Relaxed structures from a DFT study of W on Se's site in free-standing monolayer 2H-WSe2

They can include metastable forms and reference structures, such as a clean host or a free molecule. Learned potentials proposed many of the starting structures, and made any amorphous part.

A slab (Se71W37, charge -1, net moment 3 μB), relaxed in r2SCAN+rVV10:
108
Lattice="19.7951 0 0 -9.8975 17.143 0 0 0 19" pbc="T T F"
Se 0 1.905 7.77
Se 3.331 1.888 7.825
Se 16.467 1.889 7.828
Se -1.651 4.796 7.827
Se 1.65 4.797 7.826
Se -8.218 16.173 7.828
Se 8.218 16.172 7.826
Se 6.607 1.904 7.886
Se 9.897 1.904 7.899
Se 13.188 1.903 7.886
Se 4.952 4.764 7.88
Se 8.25 4.761 7.899
Se 11.545 4.761 7.899
Se 14.843 4.763 7.88
Se -3.303 7.627 7.885
Se 0 7.647 7.867
Se 3.303 7.627 7.886
Se 6.599 7.621 7.899
Se 9.898 7.619 7.903
Se 13.196 7.62 7.899
Se -4.948 10.476 7.899
Se -1.65 10.483 7.893
Se 1.651 10.483 7.893
Se 4.949 10.476 7.899
Se 8.247 10.475 7.899
Se 11.549 10.475 7.899
Se -6.593 13.326 7.886
Se -3.293 13.329 7.893
Se 0.001 13.333 7.897
Se 3.295 13.329 7.893
Se 6.594 13.326 7.886
Se 9.899 13.33 7.88
Se -4.923 16.176 7.867
Se -1.643 16.187 7.893
Se 1.643 16.187 7.893
Se 4.925 16.176 7.867
W -0.001 0.014 9.463
W -1.635 2.85 9.466
W 1.64 2.85 9.46
W 4.943 2.852 9.531
W 14.852 2.852 9.532
W -3.292 5.711 9.531
W -0.002 5.735 9.512
W 3.291 5.711 9.532
W -1.648 8.575 9.549
W 1.649 8.574 9.55
W -8.246 14.294 9.532
W -4.945 14.285 9.55
W 4.946 14.285 9.55
W 8.248 14.294 9.531
W -6.578 17.133 9.511
W -3.297 17.14 9.549
W 3.297 17.14 9.55
W 6.581 17.132 9.512
W 8.246 2.854 9.561
W 11.549 2.854 9.561
W 6.595 5.712 9.557
W 9.898 5.713 9.566
W 13.2 5.712 9.557
W -4.945 8.571 9.561
W 4.946 8.571 9.562
W 8.248 8.572 9.566
W 11.549 8.572 9.566
W -6.597 11.432 9.561
W -3.297 11.429 9.561
W 0.001 11.429 9.56
W 3.299 11.429 9.562
W 6.598 11.432 9.561
W 9.898 11.432 9.557
W -1.648 14.285 9.56
W 1.65 14.285 9.56
W 0 17.141 9.561
W 0.008 1.903 11.228
Se 3.237 1.895 11.174
Se 6.578 1.904 11.213
Se 9.898 1.903 11.226
Se 13.217 1.903 11.214
Se 16.559 1.894 11.174
Se -1.61 4.713 11.175
Se 1.608 4.711 11.173
Se 4.93 4.752 11.204
Se 8.242 4.759 11.226
Se 11.553 4.759 11.225
Se 14.865 4.751 11.204
Se -3.288 7.602 11.213
Se 0 7.611 11.206
Se 3.289 7.601 11.213
Se 6.594 7.615 11.226
Se 9.898 7.619 11.23
Se 13.202 7.615 11.226
Se -4.947 10.476 11.226
Se -1.648 10.472 11.223
Se 1.65 10.472 11.223
Se 4.949 10.477 11.226
Se 8.249 10.483 11.226
Se 11.547 10.483 11.226
Se -3.302 13.335 11.223
Se 0.001 13.333 11.225
Se 3.303 13.336 11.223
Se -6.607 13.351 11.214
Se 6.609 13.352 11.213
Se 9.898 13.355 11.204
Se -4.954 16.194 11.207
Se -1.653 16.192 11.223
Se 1.654 16.192 11.223
Se 4.956 16.194 11.206
Se -8.269 16.252 11.174
Se 8.272 16.25 11.173

A slab (Se71W37, charge -1, net moment 1 μB), relaxed in HSE06:
108
Lattice="19.7233 0 0 -9.8616 17.0809 0 0 0 19" pbc="T T F"
Se 1.669 4.944 7.707
Se 8.059 16.011 7.708
Se 0.1 1.84 7.933
Se 3.337 1.88 7.892
Se 6.578 1.912 7.946
Se 9.876 1.901 7.947
Se 13.179 1.898 7.937
Se 16.504 1.878 7.923
Se -1.592 4.695 7.923
Se 8.254 4.735 7.922
Se 11.549 4.729 7.945
Se 4.964 4.762 7.882
Se -3.272 7.565 7.937
Se -0.018 7.647 7.886
Se 6.599 7.595 7.885
Se 9.898 7.57 7.919
Se 13.184 7.562 7.945
Se 3.304 7.671 7.853
Se -4.926 10.424 7.947
Se 4.913 10.449 7.869
Se 8.227 10.415 7.885
Se 11.532 10.411 7.922
Se -1.67 10.461 7.927
Se 1.613 10.477 7.887
Se 6.514 13.232 7.853
Se 9.864 13.247 7.882
Se -6.585 13.275 7.946
Se -0.042 13.31 7.927
Se 3.238 13.292 7.887
Se -8.178 16.097 7.891
Se 1.611 16.143 7.927
Se 4.874 16.119 7.886
Se 14.848 4.713 7.958
Se -3.32 13.303 7.956
Se -4.954 16.145 7.96
Se -1.675 16.151 7.956
W 1.778 3.136 9.421
W 9.68 16.82 9.421
W 0.067 5.737 9.519
W 3.309 5.78 9.5
W 1.649 8.581 9.536
W 4.942 8.567 9.533
W 3.271 11.397 9.545
W 6.557 11.364 9.533
W 4.898 14.209 9.536
W 8.155 14.172 9.5
W 6.571 17.002 9.519
W 3.278 0.004 9.627
W 6.544 0.017 9.62
W 9.849 0.007 9.606
W -1.523 2.776 9.59
W 11.534 2.836 9.607
W 14.852 2.8 9.597
W 4.919 2.888 9.568
W 8.23 2.855 9.601
W -3.217 5.665 9.596
W 6.597 5.708 9.554
W 9.89 5.684 9.591
W 13.192 5.669 9.61
W -4.907 8.521 9.607
W 8.234 8.531 9.556
W 11.528 8.521 9.591
W -1.644 8.559 9.58
W -3.299 11.395 9.606
W -0.017 11.407 9.577
W 9.86 11.361 9.554
W 13.148 11.372 9.601
W -1.67 14.249 9.609
W 1.618 14.239 9.577
W 11.464 14.223 9.569
W -4.961 14.251 9.62
W 3.271 17.072 9.58
W 0.614 1.544 10.846
Se 16.559 1.811 11.224
Se -1.506 4.681 11.224
Se 4.924 4.809 11.198
Se 8.223 4.762 11.243
Se 1.693 4.862 11.205
Se 0.025 7.612 11.204
Se 3.302 7.639 11.192
Se 6.577 7.607 11.208
Se 9.868 7.588 11.239
Se 4.922 10.444 11.203
Se 8.206 10.428 11.208
Se 11.493 10.425 11.243
Se 1.642 10.453 11.218
Se 6.541 13.249 11.192
Se 3.274 13.279 11.218
Se 9.803 13.259 11.198
Se 8.142 16.031 11.204
Se 4.926 16.1 11.204
Se 6.55 1.941 11.255
Se 9.872 1.904 11.266
Se 13.192 1.875 11.258
Se 3.232 1.959 11.266
Se 11.534 4.735 11.263
Se 14.863 4.704 11.255
Se -3.245 7.565 11.258
Se 13.172 7.572 11.263
Se -4.931 10.426 11.265
Se -1.642 10.447 11.252
Se -6.623 13.284 11.255
Se -3.311 13.293 11.272
Se -0.012 13.292 11.251
Se -8.299 16.148 11.267
Se -4.955 16.145 11.293
Se -1.662 16.149 11.272
Se 1.637 16.126 11.252

A slab (Se71W37, charge -1, net moment 3 μB), relaxed in HSE06:
108
Lattice="19.7233 0 0 -9.8616 17.0809 0 0 0 19" pbc="T T F"
Se 0 1.898 7.748
Se 3.317 1.885 7.794
Se 16.406 1.883 7.794
Se 4.933 4.748 7.85
Se 14.788 4.746 7.848
Se -1.647 4.777 7.794
Se 1.645 4.779 7.794
Se 0 7.618 7.837
Se 9.863 13.28 7.849
Se -8.189 16.113 7.794
Se -4.908 16.119 7.837
Se 4.909 16.119 7.837
Se 8.192 16.113 7.793
Se 6.581 1.898 7.856
Se 9.86 1.898 7.869
Se 13.139 1.897 7.855
Se 8.219 4.745 7.87
Se 11.502 4.744 7.869
Se -3.291 7.598 7.855
Se 3.292 7.6 7.856
Se 6.576 7.594 7.87
Se 9.862 7.591 7.874
Se 13.148 7.593 7.869
Se -4.93 10.438 7.868
Se -1.644 10.445 7.862
Se 1.646 10.446 7.863
Se 4.932 10.439 7.869
Se 8.218 10.436 7.87
Se 11.507 10.436 7.869
Se -6.569 13.278 7.855
Se -3.281 13.28 7.863
Se 0.001 13.285 7.866
Se 3.283 13.281 7.862
Se 6.572 13.278 7.855
Se -1.638 16.129 7.863
Se 1.636 16.129 7.862
W 0.002 0.01 9.422
W -1.636 2.841 9.424
W 1.634 2.843 9.423
W 9.861 -0.002 9.527
W 4.923 2.844 9.498
W 8.215 2.844 9.528
W 11.506 2.844 9.527
W 14.799 2.842 9.496
W -3.281 5.689 9.497
W -0.002 5.708 9.474
W 3.278 5.69 9.498
W 6.57 5.692 9.525
W 9.861 5.692 9.533
W 13.152 5.691 9.523
W -4.927 8.539 9.527
W -1.642 8.543 9.515
W 1.642 8.543 9.515
W 4.928 8.541 9.528
W 8.218 8.541 9.533
W 11.507 8.54 9.533
W -6.573 11.39 9.527
W -3.285 11.387 9.527
W 0.001 11.388 9.526
W 3.288 11.388 9.528
W 6.575 11.391 9.528
W 9.863 11.391 9.524
W -8.217 14.243 9.497
W -4.927 14.233 9.515
W -1.642 14.233 9.526
W 1.644 14.234 9.526
W 4.93 14.234 9.514
W 8.22 14.243 9.497
W -6.561 17.075 9.474
W -3.286 17.079 9.515
W 3.285 17.078 9.514
W 6.563 17.073 9.473
Se 3.221 1.89 11.134
Se 16.501 1.888 11.132
Se -1.604 4.692 11.133
Se 1.601 4.693 11.133
Se -8.241 16.193 11.133
Se 8.245 16.194 11.132
Se 6.552 1.898 11.175
Se 9.861 1.896 11.188
Se 13.169 1.896 11.174
Se 4.911 4.735 11.167
Se 8.211 4.742 11.189
Se 11.511 4.741 11.188
Se 14.811 4.733 11.166
Se -3.276 7.573 11.175
Se 0 7.579 11.165
Se 3.276 7.574 11.175
Se 6.569 7.588 11.189
Se 9.862 7.591 11.193
Se 13.155 7.586 11.188
Se -4.929 10.438 11.188
Se -1.642 10.433 11.185
Se 1.644 10.434 11.185
Se 4.931 10.44 11.189
Se 8.22 10.445 11.189
Se 11.506 10.445 11.189
Se -6.583 13.303 11.175
Se -3.29 13.287 11.185
Se 0.001 13.285 11.188
Se 3.293 13.289 11.185
Se 6.586 13.305 11.175
Se 9.863 13.307 11.166
Se -4.941 16.138 11.165
Se -1.649 16.134 11.185
Se 1.648 16.134 11.184
Se 4.943 16.138 11.164
W 0.003 1.896 11.252

A slab (Se71W37, charge -1, net moment 1 μB), relaxed in HSE06:
108
Lattice="19.7233 0 0 -9.8616 17.0809 0 0 0 19" pbc="T T F"
Se 1.66 4.95 7.707
Se 8.051 16.017 7.709
Se 0.092 1.845 7.934
Se 3.326 1.886 7.893
Se 6.568 1.917 7.946
Se 9.868 1.906 7.947
Se 13.171 1.903 7.938
Se 16.496 1.884 7.924
Se -1.6 4.7 7.924
Se 8.246 4.74 7.922
Se 11.54 4.734 7.946
Se 4.955 4.766 7.882
Se -3.28 7.57 7.937
Se 6.59 7.6 7.885
Se 9.89 7.575 7.919
Se 13.176 7.566 7.946
Se -0.026 7.652 7.886
Se 3.295 7.676 7.853
Se -4.935 10.428 7.947
Se 8.219 10.42 7.885
Se 11.523 10.416 7.922
Se -1.678 10.466 7.927
Se 1.605 10.483 7.887
Se 4.904 10.454 7.869
Se 6.506 13.237 7.853
Se -6.593 13.279 7.946
Se -0.051 13.315 7.927
Se 3.23 13.298 7.887
Se 9.855 13.252 7.882
Se -8.186 16.101 7.891
Se 1.602 16.148 7.927
Se 4.866 16.125 7.886
Se 14.839 4.718 7.959
Se -3.328 13.308 7.956
Se -4.963 16.15 7.96
Se -1.684 16.157 7.956
W 1.767 3.143 9.422
W 9.674 16.825 9.422
W 0.059 5.742 9.519
W 3.3 5.785 9.5
W 1.64 8.587 9.536
W 4.934 8.572 9.533
W 3.262 11.402 9.545
W 6.549 11.369 9.533
W 4.89 14.215 9.536
W 8.146 14.177 9.5
W 6.563 17.008 9.52
W 3.268 0.008 9.627
W 6.535 0.023 9.62
W 9.84 0.012 9.607
W -1.531 2.781 9.591
W 11.525 2.841 9.608
W 14.843 2.806 9.597
W 4.91 2.893 9.569
W 8.221 2.86 9.601
W -3.226 5.67 9.597
W 6.588 5.713 9.554
W 9.881 5.689 9.591
W 13.183 5.674 9.61
W -4.915 8.525 9.607
W 8.225 8.536 9.556
W 11.519 8.526 9.591
W -1.653 8.564 9.581
W -3.308 11.4 9.607
W -0.025 11.412 9.577
W 9.852 11.365 9.554
W 13.139 11.377 9.601
W 1.61 14.245 9.578
W 11.455 14.228 9.569
W -4.969 14.256 9.62
W -1.678 14.254 9.609
W 3.263 17.077 9.581
W 0.606 1.55 10.848
Se 16.551 1.816 11.225
Se -1.515 4.686 11.224
Se 4.915 4.814 11.198
Se 8.214 4.767 11.243
Se 1.684 4.868 11.206
Se 0.016 7.618 11.205
Se 3.293 7.645 11.192
Se 6.569 7.612 11.208
Se 9.859 7.592 11.239
Se 4.913 10.449 11.203
Se 8.198 10.433 11.207
Se 11.484 10.43 11.243
Se 1.634 10.458 11.218
Se 3.266 13.285 11.218
Se 6.532 13.254 11.192
Se 9.794 13.263 11.198
Se 8.134 16.036 11.204
Se 4.918 16.105 11.205
Se 6.541 1.946 11.255
Se 9.863 1.909 11.266
Se 13.184 1.88 11.258
Se 3.222 1.963 11.266
Se 11.525 4.74 11.264
Se 14.855 4.709 11.256
Se -3.254 7.57 11.258
Se 13.163 7.577 11.264
Se -4.939 10.431 11.266
Se -1.65 10.452 11.252
Se -6.632 13.289 11.255
Se -3.32 13.298 11.272
Se -0.021 13.298 11.251
Se 1.629 16.131 11.252
Se -8.307 16.152 11.268
Se -4.963 16.15 11.293
Se -1.671 16.154 11.272

A slab (Se71W37, charge -2, net moment 2 μB), relaxed in r2SCAN+rVV10:
108
Lattice="19.7951 0 0 -9.8975 17.143 0 0 0 19" pbc="T T F"
Se 1.669 4.969 7.695
Se 8.079 16.071 7.696
Se 0.097 1.849 7.94
Se 3.34 1.884 7.892
Se 6.607 1.912 7.941
Se 13.223 1.902 7.938
Se 16.56 1.886 7.931
Se -1.602 4.716 7.93
Se 4.972 4.77 7.893
Se 8.279 4.752 7.928
Se -3.284 7.598 7.938
Se 6.618 7.621 7.893
Se 9.93 7.6 7.925
Se -0.018 7.674 7.895
Se 3.315 7.699 7.858
Se -1.67 10.498 7.93
Se 1.622 10.514 7.893
Se 4.931 10.487 7.878
Se 8.256 10.457 7.892
Se 11.571 10.454 7.928
Se -6.601 13.322 7.941
Se 3.253 13.339 7.894
Se 6.537 13.28 7.858
Se 9.902 13.309 7.893
Se -0.034 13.353 7.93
Se -8.21 16.165 7.892
Se -4.944 16.188 7.942
Se 1.621 16.198 7.93
Se 4.892 16.179 7.895
Se 9.912 1.906 7.952
Se 11.586 4.747 7.95
Se 14.898 4.732 7.961
Se 13.229 7.593 7.95
Se -4.942 10.463 7.952
Se -3.321 13.345 7.959
Se -1.67 16.204 7.959
W 1.78 3.165 9.42
W 9.697 16.877 9.421
W 0.071 5.752 9.525
W 3.299 5.803 9.507
W 1.658 8.612 9.546
W 4.957 8.598 9.544
W 6.58 11.408 9.544
W 8.171 14.242 9.507
W 4.918 14.258 9.546
W 6.602 17.063 9.525
W 6.576 0.011 9.622
W 9.892 0.001 9.613
W -1.53 2.788 9.613
W 11.576 2.845 9.614
W 14.894 2.812 9.602
W 4.939 2.87 9.571
W 8.256 2.861 9.606
W -3.236 5.695 9.602
W 6.616 5.726 9.562
W 9.921 5.706 9.599
W 13.237 5.691 9.616
W -4.924 8.552 9.614
W -1.653 8.593 9.588
W 8.261 8.564 9.566
W 11.566 8.555 9.598
W -3.303 11.433 9.613
W -0.014 11.446 9.587
W 3.283 11.438 9.556
W 9.896 11.408 9.562
W 13.197 11.42 9.606
W -4.97 14.299 9.622
W -1.664 14.294 9.615
W 1.628 14.289 9.587
W 11.531 14.287 9.571
W -6.565 17.123 9.615
W 3.279 17.135 9.588
W 0.588 1.567 10.838
Se 16.613 1.825 11.235
Se -1.522 4.701 11.235
Se 4.931 4.809 11.197
Se 1.692 4.873 11.223
Se 0.023 7.637 11.212
Se 6.598 7.63 11.219
Se 3.311 7.664 11.207
Se 1.649 10.489 11.232
Se 4.939 10.482 11.217
Se 8.238 10.471 11.219
Se 3.288 13.328 11.232
Se 6.566 13.301 11.207
Se 9.848 13.324 11.197
Se 8.173 16.098 11.223
Se 4.945 16.162 11.212
Se 3.224 1.95 11.254
Se 6.574 1.938 11.265
Se 9.906 1.909 11.273
Se 13.236 1.882 11.27
Se 14.915 4.722 11.263
Se 8.247 4.776 11.251
Se 11.573 4.753 11.272
Se -3.26 7.596 11.27
Se 9.902 7.617 11.25
Se 13.217 7.601 11.272
Se -4.948 10.466 11.273
Se -1.645 10.484 11.265
Se 11.535 10.469 11.251
Se -6.639 13.338 11.265
Se -3.317 13.338 11.278
Se -0.007 13.338 11.264
Se -8.324 16.232 11.254
Se -4.952 16.193 11.305
Se -1.663 16.203 11.278
Se 1.646 16.183 11.265

A slab (Se71W37, charge -2), relaxed in r2SCAN+rVV10:
108
Lattice="19.7951 0 0 -9.8975 17.143 0 0 0 19" pbc="T T F"
Se 1.671 4.961 7.676
Se 8.086 16.072 7.674
Se 3.316 7.69 7.844
Se 6.546 13.284 7.845
Se 0.091 1.853 7.862
Se 3.346 1.877 7.876
Se 6.597 1.916 7.939
Se 9.911 1.905 7.938
Se 13.226 1.904 7.927
Se 16.567 1.889 7.906
Se -1.601 4.709 7.906
Se 11.589 4.746 7.937
Se 14.9 4.731 7.947
Se 4.985 4.772 7.866
Se 8.282 4.752 7.914
Se -3.284 7.594 7.927
Se 6.622 7.622 7.875
Se 9.934 7.598 7.909
Se 13.231 7.591 7.937
Se -0.017 7.671 7.874
Se -4.942 10.465 7.938
Se -1.674 10.5 7.919
Se 1.621 10.514 7.877
Se 4.931 10.486 7.86
Se 8.257 10.455 7.875
Se 11.573 10.452 7.915
Se -6.609 13.33 7.94
Se 3.252 13.339 7.877
Se 9.907 13.298 7.866
Se -0.039 13.356 7.919
Se -8.202 16.167 7.878
Se 1.617 16.2 7.919
Se 4.895 16.179 7.874
Se -3.33 13.354 7.95
Se -4.974 16.206 7.96
Se -1.683 16.207 7.95
W 1.775 3.132 9.393
W 9.717 16.898 9.393
W 0.067 5.746 9.502
W 6.617 5.729 9.547
W 3.321 5.784 9.488
W 1.655 8.609 9.528
W 4.96 8.597 9.527
W 3.284 11.437 9.54
W 6.582 11.406 9.527
W 9.895 11.406 9.547
W 8.198 14.233 9.488
W 4.919 14.263 9.528
W 6.605 17.068 9.502
W 3.282 0.012 9.648
W 6.568 0.017 9.619
W 9.885 0.005 9.602
W -1.505 2.775 9.579
W 11.574 2.845 9.601
W 14.907 2.811 9.587
W 4.923 2.893 9.555
W 8.26 2.863 9.595
W -3.229 5.685 9.587
W 9.925 5.706 9.585
W 13.239 5.69 9.604
W -4.925 8.555 9.601
W -1.648 8.588 9.574
W 8.265 8.562 9.55
W 11.568 8.553 9.585
W -3.31 11.437 9.603
W -0.014 11.447 9.573
W 13.197 11.416 9.595
W -4.979 14.304 9.619
W -1.669 14.297 9.608
W 1.627 14.289 9.573
W 11.502 14.293 9.555
W 3.285 17.134 9.574
W 0.665 1.52 10.788
Se 16.631 1.822 11.213
Se -1.51 4.687 11.214
Se 14.92 4.72 11.25
Se 4.939 4.816 11.195
Se 8.25 4.779 11.238
Se 1.694 4.855 11.188
Se 0.026 7.628 11.195
Se 6.6 7.632 11.205
Se 9.905 7.615 11.24
Se 3.312 7.653 11.183
Se -1.646 10.482 11.249
Se 1.651 10.486 11.216
Se 4.941 10.481 11.201
Se 8.238 10.469 11.205
Se 11.534 10.467 11.238
Se 3.291 13.327 11.216
Se 6.575 13.305 11.183
Se 9.846 13.316 11.195
Se 8.188 16.105 11.191
Se 1.646 16.184 11.249
Se 4.954 16.163 11.195
Se 3.234 1.95 11.326
Se 9.906 1.909 11.265
Se 13.243 1.882 11.253
Se 6.564 1.95 11.25
Se 11.575 4.752 11.261
Se -3.256 7.59 11.253
Se 13.219 7.6 11.261
Se -4.949 10.467 11.265
Se -6.655 13.342 11.25
Se -3.322 13.341 11.273
Se -0.007 13.337 11.253
Se -8.321 16.228 11.324
Se -4.966 16.201 11.298
Se -1.667 16.207 11.273

A slab (Se71W37, charge -2, net moment 2 μB), relaxed in HSE06:
108
Lattice="19.7233 0 0 -9.8616 17.0809 0 0 0 19" pbc="T T F"
Se 1.664 4.957 7.699
Se 8.045 16.008 7.699
Se 0.096 1.843 7.947
Se 3.326 1.877 7.899
Se 6.582 1.904 7.94
Se 9.876 1.899 7.948
Se 13.174 1.896 7.935
Se 16.499 1.88 7.926
Se -1.597 4.7 7.926
Se 8.249 4.734 7.924
Se 11.543 4.73 7.946
Se 4.954 4.752 7.892
Se -3.273 7.57 7.935
Se -0.018 7.648 7.89
Se 6.595 7.594 7.888
Se 9.893 7.573 7.921
Se 13.18 7.566 7.946
Se 3.302 7.674 7.854
Se -4.925 10.426 7.948
Se 4.912 10.449 7.873
Se 8.226 10.419 7.888
Se 11.529 10.417 7.924
Se -1.665 10.46 7.926
Se 1.616 10.476 7.889
Se 6.51 13.231 7.854
Se -6.576 13.275 7.939
Se -0.034 13.305 7.927
Se 3.24 13.29 7.889
Se 9.867 13.261 7.891
Se -8.181 16.109 7.899
Se -4.922 16.127 7.938
Se 1.614 16.14 7.925
Se 4.873 16.12 7.89
Se 14.843 4.716 7.958
Se -3.308 13.296 7.955
Se -1.663 16.145 7.955
W 1.765 3.158 9.422
W 9.654 16.82 9.422
W 0.068 5.736 9.52
W 3.292 5.788 9.501
W 1.651 8.583 9.538
W 4.94 8.567 9.536
W 3.271 11.397 9.548
W 6.556 11.366 9.536
W 4.897 14.206 9.538
W 8.139 14.183 9.501
W 6.571 17.001 9.52
W 6.556 0.009 9.617
W 9.856 0.001 9.606
W -1.534 2.784 9.602
W 11.533 2.836 9.606
W 14.84 2.803 9.595
W 4.924 2.863 9.566
W 8.226 2.851 9.599
W -3.225 5.675 9.595
W 6.592 5.706 9.555
W 9.885 5.685 9.591
W 13.187 5.672 9.608
W -4.908 8.522 9.606
W 8.23 8.533 9.558
W 11.524 8.524 9.591
W -1.647 8.562 9.581
W -3.291 11.392 9.606
W -0.014 11.404 9.579
W 9.859 11.365 9.555
W 13.15 11.378 9.599
W -4.948 14.245 9.616
W -1.658 14.243 9.608
W 1.622 14.237 9.579
W 11.488 14.232 9.566
W -6.529 17.054 9.613
W 3.267 17.073 9.581
W 0.591 1.557 10.841
Se 16.549 1.818 11.226
Se 3.217 1.948 11.244
Se -1.518 4.687 11.226
Se 4.914 4.795 11.188
Se 8.218 4.759 11.241
Se 1.687 4.867 11.214
Se 0.022 7.612 11.203
Se 3.3 7.64 11.196
Se 6.574 7.604 11.209
Se 9.865 7.589 11.239
Se 4.921 10.444 11.206
Se 8.207 10.432 11.209
Se 11.493 10.431 11.241
Se 1.643 10.452 11.221
Se 6.539 13.25 11.196
Se 3.275 13.279 11.221
Se 9.81 13.274 11.188
Se 8.134 16.033 11.214
Se 4.924 16.102 11.203
Se -8.296 16.168 11.244
Se 6.553 1.93 11.256
Se 9.871 1.902 11.262
Se 13.187 1.876 11.258
Se 11.53 4.736 11.261
Se 14.859 4.706 11.253
Se -3.249 7.569 11.258
Se 13.168 7.574 11.261
Se -4.93 10.428 11.262
Se -1.639 10.446 11.254
Se -6.613 13.288 11.256
Se -3.302 13.288 11.269
Se -0.007 13.289 11.252
Se -4.926 16.129 11.301
Se -1.653 16.143 11.269
Se 1.64 16.124 11.254

A slab (Se71W37, charge -2), relaxed in HSE06:
108
Lattice="19.7233 0 0 -9.8616 17.0809 0 0 0 19" pbc="T T F"
Se 1.668 4.958 7.681
Se 8.045 16.004 7.68
Se 3.304 7.67 7.847
Se 6.515 13.231 7.847
Se 0.08 1.851 7.93
Se 3.307 1.876 7.907
Se 6.573 1.903 7.937
Se 9.873 1.898 7.938
Se 13.172 1.896 7.926
Se 16.494 1.876 7.916
Se -1.596 4.705 7.916
Se 4.957 4.75 7.878
Se 8.249 4.732 7.916
Se 11.544 4.73 7.937
Se 14.844 4.715 7.949
Se -3.274 7.572 7.926
Se 6.597 7.592 7.878
Se 9.895 7.572 7.911
Se 13.181 7.566 7.937
Se -0.018 7.65 7.879
Se -4.925 10.428 7.938
Se 4.915 10.448 7.862
Se 8.228 10.419 7.878
Se 11.532 10.418 7.916
Se -1.664 10.461 7.916
Se 1.617 10.476 7.878
Se -6.579 13.284 7.937
Se -3.309 13.295 7.948
Se -0.034 13.305 7.917
Se 3.241 13.289 7.878
Se 9.87 13.26 7.878
Se -8.189 16.126 7.906
Se -4.909 16.119 7.91
Se -1.663 16.145 7.948
Se 1.613 16.138 7.916
Se 4.871 16.118 7.879
W 1.732 3.17 9.416
W 9.625 16.842 9.416
W 0.076 5.74 9.508
W 6.591 5.705 9.546
W 3.3 5.778 9.492
W 8.232 8.532 9.548
W 1.65 8.583 9.528
W 4.943 8.567 9.526
W 3.273 11.395 9.538
W 6.557 11.364 9.526
W 9.86 11.367 9.546
W 4.897 14.207 9.528
W 8.151 14.18 9.492
W 6.572 16.991 9.508
W 6.551 0.001 9.61
W 9.857 0.001 9.597
W -1.538 2.785 9.589
W 8.225 2.848 9.591
W 11.529 2.836 9.597
W 14.84 2.801 9.586
W 4.917 2.874 9.56
W -3.224 5.675 9.586
W 9.886 5.685 9.582
W 13.188 5.671 9.6
W -4.909 8.525 9.597
W 11.525 8.524 9.582
W -1.646 8.564 9.571
W -6.572 11.381 9.591
W -3.291 11.391 9.597
W -0.012 11.404 9.569
W -1.658 14.242 9.6
W 1.623 14.236 9.569
W 11.474 14.232 9.56
W -4.943 14.254 9.61
W -6.487 17.03 9.606
W 3.265 17.071 9.571
W 0.575 1.565 10.824
Se 16.546 1.812 11.215
Se 3.205 1.949 11.229
Se 6.547 1.929 11.245
Se 13.186 1.875 11.248
Se -1.515 4.692 11.215
Se 14.86 4.705 11.243
Se 4.917 4.796 11.186
Se 8.218 4.758 11.231
Se 1.689 4.872 11.212
Se -3.249 7.57 11.248
Se 0.023 7.614 11.193
Se 3.301 7.638 11.183
Se 6.576 7.604 11.199
Se 9.866 7.589 11.23
Se -1.637 10.446 11.245
Se 4.923 10.443 11.196
Se 8.208 10.431 11.199
Se 11.494 10.432 11.231
Se 1.645 10.451 11.211
Se 6.541 13.25 11.183
Se -6.616 13.293 11.245
Se -0.005 13.288 11.243
Se 3.277 13.277 11.211
Se 9.81 13.271 11.186
Se 8.13 16.029 11.212
Se 1.64 16.122 11.245
Se 4.923 16.101 11.193
Se -8.304 16.177 11.229
Se 9.869 1.901 11.255
Se 11.53 4.736 11.252
Se 13.169 7.575 11.252
Se -4.93 10.43 11.255
Se -3.301 13.286 11.261
Se -4.913 16.121 11.32
Se -1.651 16.143 11.261
